Relaxed structures from a DFT study of the reaction Cl* + H* → HCl(g) (recombinative desorption) at neighbouring atoms of two dimers in one row (Si-Cl and Si-H) on otherwise H-covered Si0.75Ge0.25(001)-2×1, strained to the lattice of Si (−1.0%)

They can include metastable forms and reference structures, such as a clean host or a free molecule. Learned potentials proposed many of the starting structures, and made any amorphous part.

A slab (ClGe28H47Si84), relaxed in r2SCAN+rVV10 with the first 64 atoms held:
160
Lattice="15.3748 0 0 0 15.3748 0 0 0 25" pbc="T T F"
H 1.922 0.796 6.033
H 5.766 0.796 6.033
H 9.609 0.796 6.033
H 13.453 0.758 6
H 1.922 3.047 6.033
H 5.766 3.047 6.033
H 9.609 3.047 6.033
H 13.453 3.085 6
H 1.922 4.64 6.033
H 5.766 4.64 6.033
H 9.609 4.602 6
H 13.453 4.602 6
H 1.922 6.891 6.033
H 5.766 6.891 6.033
H 9.609 6.929 6
H 13.453 6.929 6
H 1.922 8.446 6
H 5.766 8.483 6.033
H 9.609 8.483 6.033
H 13.453 8.483 6.033
H 5.766 10.735 6.033
H 9.609 10.735 6.033
H 13.453 10.735 6.033
H 1.922 10.773 6
H 1.922 12.327 6.033
H 5.766 12.327 6.033
H 9.609 12.327 6.033
H 13.453 12.327 6.033
H 1.922 14.579 6.033
H 5.766 14.579 6.033
H 9.609 14.579 6.033
H 13.453 14.579 6.033
Si 1.922 1.922 7.009
Si 5.766 1.922 7.009
Si 9.609 1.922 7.009
Ge 13.453 1.922 7.009
Si 1.922 5.766 7.009
Si 5.766 5.766 7.009
Ge 9.609 5.766 7.009
Ge 13.453 5.766 7.009
Ge 1.922 9.609 7.009
Si 5.766 9.609 7.009
Si 9.609 9.609 7.009
Si 13.453 9.609 7.009
Si 1.922 13.453 7.009
Si 5.766 13.453 7.009
Si 9.609 13.453 7.009
Si 13.453 13.453 7.009
Si 0 1.922 8.391
Ge 3.844 1.922 8.391
Si 7.687 1.922 8.391
Si 11.531 1.922 8.391
Ge 0 5.766 8.391
Si 3.844 5.766 8.391
Si 7.687 5.766 8.391
Si 11.531 5.766 8.391
Si 0 9.609 8.391
Si 3.844 9.609 8.391
Si 7.687 9.609 8.391
Si 11.531 9.609 8.391
Ge 0 13.453 8.391
Ge 3.844 13.453 8.391
Si 7.687 13.453 8.391
Si 11.531 13.453 8.391
Si 7.633 3.847 9.74
Si 11.576 3.844 9.74
Si 7.681 11.53 9.741
Si 11.545 11.53 9.742
Si 7.658 0 9.759
Ge 11.563 -0.001 9.794
Si 15.347 0.025 9.778
Si 15.346 3.818 9.775
Si 3.857 3.868 9.769
Si 0.005 7.713 9.765
Si 3.865 7.69 9.752
Ge 7.654 7.686 9.795
Ge 11.548 7.689 9.78
Si 3.854 11.509 9.762
Si 15.371 11.506 9.764
Ge 3.874 15.371 9.843
Si 9.612 11.529 11.048
Si 1.883 0.006 11.107
Si 1.914 3.844 11.063
Ge 9.603 3.847 11.062
Si 1.934 7.691 11.063
Si 9.611 7.693 11.125
Si 1.926 11.522 11.066
Si 9.577 15.372 11.083
Si 13.485 0.009 11.241
Si 5.753 3.845 11.177
Si 13.448 3.807 11.195
Si 5.725 7.687 11.21
Ge 13.496 7.713 11.249
Ge 13.458 11.535 11.216
Ge 5.772 11.554 11.209
Si 5.809 15.354 11.246
Si 1.909 1.937 12.4
Si 9.605 1.904 12.412
Si 1.907 5.765 12.385
Si 9.63 5.779 12.434
Si 1.924 9.605 12.396
Si 9.632 9.627 12.407
Si 1.921 13.444 12.395
Si 9.593 13.443 12.377
Ge 5.738 1.934 12.638
Si 13.422 1.92 12.627
Ge 5.725 5.757 12.634
Si 13.494 13.476 12.633
Ge 13.466 5.719 12.667
Ge 5.763 9.589 12.673
Si 13.466 9.632 12.689
Si 5.785 13.469 12.669
Ge 0.072 1.938 13.927
Si 11.418 1.916 13.89
Si 3.694 1.952 13.904
Si 11.425 5.742 13.93
Si 0.137 5.764 13.919
Si 3.687 5.762 13.905
Si 0.12 9.613 13.904
Si 3.706 9.581 13.919
Si 7.829 9.634 13.912
Si 11.441 9.634 13.907
Si 0.118 13.44 13.9
Si 7.813 13.434 13.902
Si 3.742 13.457 13.876
Ge 11.447 13.46 13.892
Ge 7.794 1.903 13.96
Ge 7.792 5.787 13.954
Si 10.823 0.018 15.142
Si 3.122 3.855 15.146
Si 0.706 7.693 15.131
Si 3.109 7.674 15.142
Si 0.693 11.529 15.136
Si 8.419 11.537 15.145
Si 10.823 11.525 15.148
Si 0.688 15.347 15.143
Ge 3.127 0.002 15.155
Si 10.883 3.823 15.155
Si 0.725 3.873 15.173
Si 8.417 7.743 15.152
Ge 10.858 7.697 15.18
Ge 3.136 11.534 15.16
Si 8.424 15.32 15.162
Ge 8.45 3.844 15.261
H 11.385 0.013 16.525
H 11.484 3.801 16.52
H 3.698 3.855 16.523
H 0.149 7.692 16.517
H 3.658 7.664 16.529
H 0.138 11.528 16.522
H 7.866 11.542 16.53
H 11.372 11.538 16.535
H 0.141 15.332 16.531
H 0.177 3.886 16.561
H 11.402 7.716 16.614
H 3.702 11.553 16.587
H 7.888 15.293 16.554
H 3.699 15.37 16.58
H 7.902 3.846 16.693
Cl 7.634 7.78 17.08

A slab (Ge28H46Si84), relaxed in r2SCAN+rVV10 with the first 64 atoms held:
158
Lattice="15.3748 0 0 0 15.3748 0 0 0 25" pbc="T T F"
H 1.922 0.796 6.033
H 5.766 0.796 6.033
H 9.609 0.796 6.033
H 13.453 0.758 6
H 1.922 3.047 6.033
H 5.766 3.047 6.033
H 9.609 3.047 6.033
H 13.453 3.085 6
H 1.922 4.64 6.033
H 5.766 4.64 6.033
H 9.609 4.602 6
H 13.453 4.602 6
H 1.922 6.891 6.033
H 5.766 6.891 6.033
H 9.609 6.929 6
H 13.453 6.929 6
H 1.922 8.446 6
H 5.766 8.483 6.033
H 9.609 8.483 6.033
H 13.453 8.483 6.033
H 5.766 10.735 6.033
H 9.609 10.735 6.033
H 13.453 10.735 6.033
H 1.922 10.773 6
H 1.922 12.327 6.033
H 5.766 12.327 6.033
H 9.609 12.327 6.033
H 13.453 12.327 6.033
H 1.922 14.579 6.033
H 5.766 14.579 6.033
H 9.609 14.579 6.033
H 13.453 14.579 6.033
Si 1.922 1.922 7.009
Si 5.766 1.922 7.009
Si 9.609 1.922 7.009
Ge 13.453 1.922 7.009
Si 1.922 5.766 7.009
Si 5.766 5.766 7.009
Ge 9.609 5.766 7.009
Ge 13.453 5.766 7.009
Ge 1.922 9.609 7.009
Si 5.766 9.609 7.009
Si 9.609 9.609 7.009
Si 13.453 9.609 7.009
Si 1.922 13.453 7.009
Si 5.766 13.453 7.009
Si 9.609 13.453 7.009
Si 13.453 13.453 7.009
Si 0 1.922 8.391
Ge 3.844 1.922 8.391
Si 7.687 1.922 8.391
Si 11.531 1.922 8.391
Ge 0 5.766 8.391
Si 3.844 5.766 8.391
Si 7.687 5.766 8.391
Si 11.531 5.766 8.391
Si 0 9.609 8.391
Si 3.844 9.609 8.391
Si 7.687 9.609 8.391
Si 11.531 9.609 8.391
Ge 0 13.453 8.391
Ge 3.844 13.453 8.391
Si 7.687 13.453 8.391
Si 11.531 13.453 8.391
Si 7.634 3.846 9.74
Si 11.578 3.843 9.738
Si 7.683 11.529 9.743
Si 11.541 11.529 9.746
Si 7.659 0 9.758
Ge 11.567 -0.001 9.791
Si 15.349 0.026 9.777
Si 15.347 3.817 9.774
Si 3.858 3.868 9.768
Si 0.004 7.713 9.764
Si 3.865 7.69 9.752
Ge 7.655 7.686 9.797
Ge 11.543 7.69 9.784
Si 3.855 11.508 9.762
Si 15.37 11.506 9.763
Ge 3.873 15.372 9.841
Si 1.884 0.007 11.106
Si 9.58 -0.001 11.077
Si 1.915 3.844 11.062
Ge 9.605 3.847 11.06
Si 1.932 7.691 11.061
Si 9.607 7.698 11.137
Si 1.926 11.522 11.065
Si 9.608 11.526 11.059
Si 13.488 0.009 11.238
Si 5.754 3.845 11.177
Si 13.449 3.806 11.193
Si 5.725 7.687 11.211
Ge 13.495 7.713 11.248
Ge 13.457 11.535 11.216
Ge 5.773 11.552 11.21
Si 5.809 15.354 11.243
Si 1.909 1.937 12.4
Si 9.607 1.903 12.407
Si 1.905 5.765 12.383
Si 9.631 5.777 12.434
Si 1.921 9.605 12.394
Si 9.629 9.63 12.433
Si 1.921 13.444 12.394
Si 9.596 13.447 12.374
Ge 5.738 1.932 12.636
Si 13.423 1.92 12.625
Ge 5.726 5.757 12.634
Si 13.496 13.479 12.63
Ge 13.465 5.718 12.664
Ge 5.762 9.587 12.676
Si 13.466 9.631 12.688
Si 5.782 13.47 12.664
Ge 0.071 1.938 13.926
Si 11.418 1.915 13.886
Si 3.695 1.951 13.902
Si 11.426 5.739 13.927
Si 0.135 5.763 13.917
Si 3.686 5.761 13.902
Si 0.119 9.613 13.903
Si 3.703 9.581 13.916
Si 7.811 9.617 13.944
Si 11.449 9.635 13.916
Si 0.118 13.44 13.898
Si 7.808 13.442 13.893
Si 3.742 13.457 13.874
Ge 11.451 13.465 13.888
Ge 7.796 1.898 13.953
Ge 7.79 5.788 13.956
Si 10.823 0.019 15.14
Si 3.122 3.855 15.144
Si 0.703 7.692 15.13
Si 3.106 7.673 15.138
Si 0.692 11.529 15.134
Si 8.433 11.544 15.095
Si 10.827 11.531 15.142
Si 0.688 15.346 15.141
Ge 3.127 0.002 15.154
Si 10.882 3.82 15.151
Si 0.725 3.872 15.173
Si 8.423 7.729 15.162
Ge 10.864 7.694 15.182
Ge 3.134 11.534 15.158
Si 8.424 15.32 15.159
Ge 8.449 3.838 15.25
H 11.386 0.016 16.522
H 11.482 3.796 16.517
H 3.698 3.856 16.521
H 0.148 7.691 16.516
H 3.655 7.663 16.525
H 0.137 11.529 16.52
H 11.369 11.555 16.532
H 0.142 15.331 16.53
H 0.178 3.886 16.561
H 11.442 7.702 16.604
H 3.7 11.552 16.585
H 7.886 15.296 16.551
H 3.699 15.369 16.578
H 7.904 3.835 16.686

A slab (Ge28H46Si84), relaxed in r2SCAN+rVV10 with the first 64 atoms held:
158
Lattice="15.3748 0 0 0 15.3748 0 0 0 25" pbc="T T F"
H 1.922 0.796 6.033
H 5.766 0.796 6.033
H 9.609 0.796 6.033
H 13.453 0.758 6
H 1.922 3.047 6.033
H 5.766 3.047 6.033
H 9.609 3.047 6.033
H 13.453 3.085 6
H 1.922 4.64 6.033
H 5.766 4.64 6.033
H 9.609 4.602 6
H 13.453 4.602 6
H 1.922 6.891 6.033
H 5.766 6.891 6.033
H 9.609 6.929 6
H 13.453 6.929 6
H 1.922 8.446 6
H 5.766 8.483 6.033
H 9.609 8.483 6.033
H 13.453 8.483 6.033
H 5.766 10.735 6.033
H 9.609 10.735 6.033
H 13.453 10.735 6.033
H 1.922 10.773 6
H 1.922 12.327 6.033
H 5.766 12.327 6.033
H 9.609 12.327 6.033
H 13.453 12.327 6.033
H 1.922 14.579 6.033
H 5.766 14.579 6.033
H 9.609 14.579 6.033
H 13.453 14.579 6.033
Si 1.922 1.922 7.009
Si 5.766 1.922 7.009
Si 9.609 1.922 7.009
Ge 13.453 1.922 7.009
Si 1.922 5.766 7.009
Si 5.766 5.766 7.009
Ge 9.609 5.766 7.009
Ge 13.453 5.766 7.009
Ge 1.922 9.609 7.009
Si 5.766 9.609 7.009
Si 9.609 9.609 7.009
Si 13.453 9.609 7.009
Si 1.922 13.453 7.009
Si 5.766 13.453 7.009
Si 9.609 13.453 7.009
Si 13.453 13.453 7.009
Si 0 1.922 8.391
Ge 3.844 1.922 8.391
Si 7.687 1.922 8.391
Si 11.531 1.922 8.391
Ge 0 5.766 8.391
Si 3.844 5.766 8.391
Si 7.687 5.766 8.391
Si 11.531 5.766 8.391
Si 0 9.609 8.391
Si 3.844 9.609 8.391
Si 7.687 9.609 8.391
Si 11.531 9.609 8.391
Ge 0 13.453 8.391
Ge 3.844 13.453 8.391
Si 7.687 13.453 8.391
Si 11.531 13.453 8.391
Si 7.632 3.846 9.735
Si 11.584 3.843 9.733
Si 7.676 11.527 9.747
Si 7.658 0.001 9.759
Ge 11.566 0 9.791
Si 15.348 0.025 9.778
Si 15.349 3.817 9.771
Si 3.853 3.866 9.763
Si 0.006 7.714 9.764
Si 3.868 7.693 9.753
Ge 7.659 7.687 9.797
Ge 11.553 7.691 9.779
Si 3.85 11.51 9.76
Si 11.529 11.522 9.758
Si 15.366 11.507 9.763
Ge 3.879 15.371 9.846
Ge 9.607 3.825 11.047
Si 1.886 0.005 11.105
Si 1.915 3.843 11.062
Si 1.935 7.695 11.062
Si 9.618 7.7 11.13
Si 1.922 11.527 11.064
Si 9.589 11.513 11.081
Si 9.581 15.359 11.075
Si 13.486 0.004 11.24
Si 5.748 3.837 11.165
Si 13.454 3.802 11.189
Si 5.732 7.706 11.213
Ge 13.454 11.542 11.216
Ge 5.762 11.57 11.208
Ge 13.499 7.723 11.251
Si 5.815 15.347 11.253
Si 1.91 1.937 12.399
Si 9.608 1.892 12.406
Si 1.909 5.767 12.38
Si 9.656 5.767 12.403
Si 1.92 9.611 12.394
Si 1.923 13.445 12.397
Si 9.58 13.442 12.381
Si 9.629 9.595 12.477
Ge 5.739 1.935 12.635
Si 13.424 1.917 12.623
Ge 13.484 5.718 12.65
Ge 5.702 5.758 12.601
Si 13.482 13.478 12.641
Ge 5.762 9.61 12.679
Si 13.468 9.645 12.693
Si 5.81 13.471 12.688
Ge 0.073 1.937 13.926
Si 11.42 1.905 13.885
Si 3.696 1.95 13.901
Si 11.448 5.73 13.906
Si 0.143 5.765 13.917
Si 3.685 5.763 13.904
Ge 7.77 5.763 13.901
Si 0.121 9.62 13.905
Si 3.702 9.594 13.915
Si 11.464 9.693 13.938
Si 0.114 13.441 13.896
Si 7.836 13.382 13.928
Ge 11.43 13.444 13.894
Si 3.751 13.458 13.871
Ge 7.797 1.902 13.955
Si 7.769 9.827 14.008
Si 8.526 7.809 14.758
Si 10.813 0.011 15.137
Si 10.903 3.823 15.141
Si 3.124 3.854 15.142
Si 0.708 7.697 15.127
Si 3.112 7.681 15.133
Ge 10.919 7.707 15.134
Si 0.693 11.536 15.139
Si 0.69 15.346 15.141
Ge 3.13 0 15.153
Si 0.727 3.872 15.171
Ge 8.473 3.851 15.244
Ge 3.135 11.543 15.164
Si 10.732 11.548 15.182
Si 8.412 15.309 15.15
Si 8.31 11.612 15.433
H 11.38 0.018 16.517
H 11.493 3.813 16.511
H 3.701 3.858 16.519
H 0.157 7.691 16.515
H 3.661 7.667 16.521
H 0.134 11.532 16.522
H 11.409 11.57 16.513
H 0.144 15.335 16.53
H 7.887 15.308 16.548
H 3.7 -0.002 16.578
H 0.181 3.89 16.56
H 11.277 7.672 16.624
H 3.704 11.553 16.588
H 7.908 3.904 16.67

A slab (Ge28H46Si84), relaxed in r2SCAN+rVV10 with the first 64 atoms held:
158
Lattice="15.3748 0 0 0 15.3748 0 0 0 25" pbc="T T F"
H 1.922 0.796 6.033
H 5.766 0.796 6.033
H 9.609 0.796 6.033
H 13.453 0.758 6
H 1.922 3.047 6.033
H 5.766 3.047 6.033
H 9.609 3.047 6.033
H 13.453 3.085 6
H 1.922 4.64 6.033
H 5.766 4.64 6.033
H 9.609 4.602 6
H 13.453 4.602 6
H 1.922 6.891 6.033
H 5.766 6.891 6.033
H 9.609 6.929 6
H 13.453 6.929 6
H 1.922 8.446 6
H 5.766 8.483 6.033
H 9.609 8.483 6.033
H 13.453 8.483 6.033
H 5.766 10.735 6.033
H 9.609 10.735 6.033
H 13.453 10.735 6.033
H 1.922 10.773 6
H 1.922 12.327 6.033
H 5.766 12.327 6.033
H 9.609 12.327 6.033
H 13.453 12.327 6.033
H 1.922 14.579 6.033
H 5.766 14.579 6.033
H 9.609 14.579 6.033
H 13.453 14.579 6.033
Si 1.922 1.922 7.009
Si 5.766 1.922 7.009
Si 9.609 1.922 7.009
Ge 13.453 1.922 7.009
Si 1.922 5.766 7.009
Si 5.766 5.766 7.009
Ge 9.609 5.766 7.009
Ge 13.453 5.766 7.009
Ge 1.922 9.609 7.009
Si 5.766 9.609 7.009
Si 9.609 9.609 7.009
Si 13.453 9.609 7.009
Si 1.922 13.453 7.009
Si 5.766 13.453 7.009
Si 9.609 13.453 7.009
Si 13.453 13.453 7.009
Si 0 1.922 8.391
Ge 3.844 1.922 8.391
Si 7.687 1.922 8.391
Si 11.531 1.922 8.391
Ge 0 5.766 8.391
Si 3.844 5.766 8.391
Si 7.687 5.766 8.391
Si 11.531 5.766 8.391
Si 0 9.609 8.391
Si 3.844 9.609 8.391
Si 7.687 9.609 8.391
Si 11.531 9.609 8.391
Ge 0 13.453 8.391
Ge 3.844 13.453 8.391
Si 7.687 13.453 8.391
Si 11.531 13.453 8.391
Si 7.633 3.846 9.741
Si 11.577 3.843 9.739
Si 3.857 7.687 9.749
Si 7.687 11.527 9.742
Si 11.555 11.528 9.738
Si 7.656 0.001 9.753
Ge 11.575 0 9.786
Si 15.352 0.026 9.774
Si 15.345 3.818 9.776
Si 3.861 3.867 9.772
Si -0.001 7.711 9.763
Ge 7.646 7.689 9.802
Ge 11.524 7.7 9.802
Si 0.002 11.504 9.762
Si 3.859 11.504 9.762
Ge 3.868 15.373 9.835
Si 9.624 11.532 11.044
Si 1.885 0.006 11.106
Si 9.584 0.028 11.06
Si 1.915 3.843 11.061
Ge 9.603 3.865 11.059
Si 1.927 7.684 11.06
Si 1.931 11.517 11.066
Si 13.494 0.012 11.234
Si 5.758 3.848 11.186
Si 13.447 3.81 11.197
Si 5.711 7.663 11.209
Si 9.578 7.721 11.173
Ge 13.493 7.702 11.247
Ge 5.78 11.53 11.211
Ge 13.466 11.524 11.215
Si 5.802 15.358 11.23
Si 9.629 13.465 12.332
Si 1.91 1.937 12.399
Si 9.608 1.917 12.407
Si 1.905 5.761 12.387
Si 9.614 5.783 12.446
Si 1.924 9.599 12.393
Si 1.927 13.441 12.391
Si 9.635 9.689 12.488
Ge 5.74 1.925 12.635
Si 13.424 1.92 12.624
Si 5.761 13.465 12.63
Si 13.519 13.476 12.614
Ge 5.753 5.749 12.659
Ge 13.45 5.718 12.678
Ge 5.759 9.558 12.676
Si 13.478 9.616 12.685
Si 7.799 13.445 13.822
Ge 0.073 1.936 13.926
Si 3.696 1.95 13.901
Si 11.42 1.92 13.885
Si 0.131 5.759 13.917
Si 3.693 5.757 13.899
Si 11.405 5.754 13.938
Si 0.126 9.604 13.903
Si 3.702 9.566 13.917
Si 11.483 9.573 13.937
Si 0.127 13.437 13.897
Si 3.743 13.454 13.876
Ge 11.475 13.471 13.863
Ge 7.797 1.877 13.956
Ge 7.816 5.84 13.992
Si 7.758 9.383 14.023
Si 8.547 11.422 14.658
Si 10.841 0.01 15.129
Si 10.868 3.822 15.15
Si 3.123 3.854 15.143
Si 0.704 7.684 15.133
Si 3.106 7.66 15.142
Si 0.698 11.523 15.131
Si 10.884 11.51 15.087
Si 0.691 15.345 15.14
Si 8.448 15.282 15.148
Ge 3.131 0.001 15.153
Ge 8.432 3.836 15.242
Si 0.726 3.871 15.173
Ge 10.776 7.679 15.219
Ge 3.142 11.525 15.154
Si 8.301 7.656 15.509
H 11.473 3.79 16.514
H 3.699 3.852 16.52
H 0.146 7.69 16.518
H 3.657 7.656 16.529
H 0.148 11.526 16.518
H 11.206 11.59 16.541
H 7.895 15.219 16.532
H 0.146 15.325 16.529
H 11.396 15.366 16.514
H 0.18 3.881 16.561
H 11.49 7.694 16.583
H 3.703 11.548 16.582
H 3.703 15.365 16.577
H 7.907 3.806 16.686
